Relaxed structures: Fd-3m ZnAl2S4(110) on Cmc21 K2S3(100)

1 cell of ZnAl2S4(110) on 1 of K2S3(100), with [1-10] along [001]; the film is strained by +4.1% and −1.1% in the plane and −0.2% along its normal. The learned potential PET-MAD placed the film on the substrate, for up to three pairs of terminations. DFT then relaxed up to 6 Å on each side of the interface, with the rest of the substrate held and the rest of the film rigid, and the same atoms of each slab alone.

The interface (24 Al, 20 K, 78 S and 12 Zn atoms), relaxed in r2SCAN+rVV10:
134
Lattice="7.3464 0 0 0 9.8714 0 0 0 53.76" pbc="T T F"
S 6.411 2.922 6.782
S 2.736 6.957 6.781
K 1.833 4.072 8.131
K 5.508 5.798 8.132
S 5.129 2.711 8.385
S 1.448 7.155 8.378
K 0.076 0.631 8.621
K 3.741 9.236 8.634
S 6.176 3.322 10.094
S 2.492 6.549 10.095
S 6.189 8.175 10.347
S 2.518 1.7 10.351
S 1.316 2.064 12.03
K 3.693 4.239 12.021
K 0.023 5.631 12.022
S 4.992 7.804 12.029
K 5.321 1.024 12.063
K 1.644 8.848 12.066
S 2.488 1.582 13.697
S 6.161 8.29 13.697
S 6.161 3.354 14.007
S 2.488 6.518 14.007
K 7.337 0.734 15.67
S 4.983 2.903 15.67
K 1.631 3.902 15.67
K 5.304 5.969 15.67
S 1.31 6.968 15.67
K 3.664 9.138 15.67
S 6.161 3.354 17.334
S 2.488 6.518 17.334
S 2.488 1.582 17.643
S 6.161 8.29 17.643
S 1.274 2.069 19.282
K 3.692 4.248 19.323
K 0.051 5.633 19.336
S 5.024 7.795 19.318
K 5.315 1.027 19.35
K 1.793 8.858 19.393
S 2.539 1.805 20.941
S 6.281 8.219 20.925
S 6.172 3.362 21.527
S 2.542 6.543 21.523
K 0.179 0.514 22.597
S 4.996 2.337 22.887
K 5.319 6.133 22.942
K 1.872 3.949 23.228
S 1.549 7.142 23.244
S 4.697 3.466 24.594
K 3.423 0.002 24.775
S 2.84 6.634 24.878
S 0.345 1.823 25.334
S 6.828 6.25 25.601
Al 6.705 3.778 25.816
Al 1.465 6.677 26.909
Zn 7.207 0.456 27.197
S 1.429 4.318 27.233
S 1.731 8.956 27.205
S 5.246 9.003 27.175
Al 5.566 6.728 27.514
S 5.379 4.209 27.592
Zn 3.323 3.261 27.728
S 3.535 6.665 28.691
Al 3.484 9.031 28.826
S 7.308 6.547 28.977
S 3.511 1.548 29.152
S 7.225 1.761 29.177
Al 7.251 4.162 29.151
Zn 3.583 5.424 30.72
S 5.194 9.141 30.743
Al 1.71 1.626 30.793
Al 5.403 1.643 30.784
S 1.613 4.058 30.805
S 5.543 4.065 30.848
Zn 7.214 7.959 30.831
S 1.901 9.124 30.771
S 3.567 1.608 32.399
S 7.237 1.729 32.4
Al 7.236 4.136 32.546
Al 3.567 9.072 32.546
S 7.239 6.542 32.691
S 3.565 6.665 32.695
Zn 7.239 0.404 34.308
Zn 3.565 2.934 34.308
S 1.566 4.205 34.307
S 5.564 4.206 34.31
Al 1.728 6.604 34.307
Al 5.403 6.606 34.309
S 1.891 9.004 34.306
S 5.241 9.003 34.308
S 7.24 6.544 35.922
S 3.564 6.665 35.923
Al 7.241 4.136 36.069
Al 3.563 9.072 36.069
S 3.566 1.607 36.214
S 7.238 1.729 36.218
Al 1.73 1.67 37.831
Al 5.401 1.668 37.83
S 1.567 4.067 37.831
S 5.564 4.068 37.829
Zn 3.566 5.339 37.831
Zn 7.239 7.87 37.831
S 1.891 9.142 37.833
S 5.239 9.141 37.83
S 3.567 1.608 39.445
S 7.237 1.729 39.446
Al 7.236 4.136 39.592
Al 3.567 9.072 39.592
S 7.239 6.542 39.737
S 3.565 6.665 39.741
Zn 3.565 3.111 41.221
Al 1.747 6.554 41.347
Al 5.386 6.556 41.347
S 1.849 8.983 41.308
S 5.282 8.984 41.307
Zn 7.24 0.502 41.408
S 1.533 4.199 41.381
S 5.594 4.201 41.383
S 3.566 1.579 43.025
S 7.24 6.471 42.968
S 3.564 6.678 42.998
Al 3.566 9.037 42.959
S 7.237 1.753 43.41
Al 7.24 4.127 43.432
Zn 7.239 8.173 44.359
Al 2.003 1.825 44.716
Al 5.131 1.826 44.711
S 1.812 9.255 44.738
S 5.318 9.254 44.736
S 1.638 4.03 45.015
S 5.492 4.032 45.015
Zn 3.566 5.488 45.171
Al 3.566 8.908 46.197
S 3.567 1.372 46.5
S 3.564 6.915 46.992

The strained slab of Fd-3m ZnAl2S4(110) alone (24 Al, 48 S and 12 Zn atoms), relaxed in r2SCAN+rVV10:
84
Lattice="7.3464 0 0 0 9.8714 0 0 0 35.84" pbc="T T F"
S 7.238 1.968 7.006
S 7.238 6.309 7.482
Al 7.24 3.97 7.784
Zn 7.239 0.537 8.822
S 1.823 8.963 8.966
S 5.307 8.963 8.966
S 1.652 4.324 9.236
S 5.481 4.325 9.236
Al 1.456 6.754 9.258
Al 5.675 6.754 9.258
Zn 3.567 3.224 9.601
S 3.565 6.689 10.573
Al 3.565 9.059 10.56
S 7.239 6.517 10.949
S 3.567 1.536 11.016
S 7.239 1.747 10.982
Al 7.24 4.109 11.017
Al 1.711 1.622 12.636
Al 5.422 1.62 12.635
Zn 3.566 5.423 12.582
S 1.925 9.137 12.602
S 5.208 9.136 12.601
S 1.606 4.048 12.672
S 5.526 4.047 12.671
Zn 7.24 8.036 12.758
S 3.568 1.606 14.249
S 7.239 1.727 14.251
Al 7.237 4.134 14.396
Al 3.569 9.07 14.397
S 7.241 6.54 14.541
S 3.566 6.662 14.545
Zn 7.24 0.401 16.158
Zn 3.567 2.932 16.159
S 1.568 4.203 16.158
S 5.566 4.204 16.16
Al 1.729 6.601 16.157
Al 5.404 6.603 16.159
S 1.893 9.001 16.157
S 5.242 9.001 16.158
S 7.241 6.542 17.772
S 3.565 6.663 17.773
Al 7.242 4.134 17.919
Al 3.564 9.07 17.919
S 3.568 1.604 18.064
S 7.239 1.727 18.068
Al 1.731 1.668 19.682
Al 5.402 1.666 19.68
S 1.569 4.065 19.681
S 5.566 4.066 19.68
Zn 3.567 5.337 19.681
Zn 7.24 7.868 19.682
S 1.892 9.14 19.683
S 5.241 9.139 19.681
S 3.568 1.606 21.295
S 7.239 1.727 21.297
Al 7.237 4.134 21.442
Al 3.569 9.07 21.443
S 7.241 6.54 21.587
S 3.566 6.662 21.591
Zn 3.566 3.109 23.072
S 1.535 4.197 23.232
S 5.596 4.199 23.233
Al 1.748 6.552 23.198
Al 5.387 6.554 23.198
S 1.85 8.981 23.158
S 5.283 8.982 23.158
Zn 7.241 0.5 23.258
S 7.242 6.468 24.818
S 3.566 6.676 24.848
Al 3.567 9.034 24.809
S 3.567 1.576 24.875
S 7.238 1.751 25.26
Al 7.241 4.124 25.282
Zn 7.24 8.17 26.209
Al 2.004 1.823 26.566
Al 5.132 1.824 26.561
S 1.814 9.253 26.588
S 5.32 9.252 26.586
S 1.64 4.028 26.866
S 5.494 4.029 26.865
Zn 3.567 5.486 27.021
Al 3.567 8.905 28.047
S 3.569 1.369 28.351
S 3.565 6.913 28.843
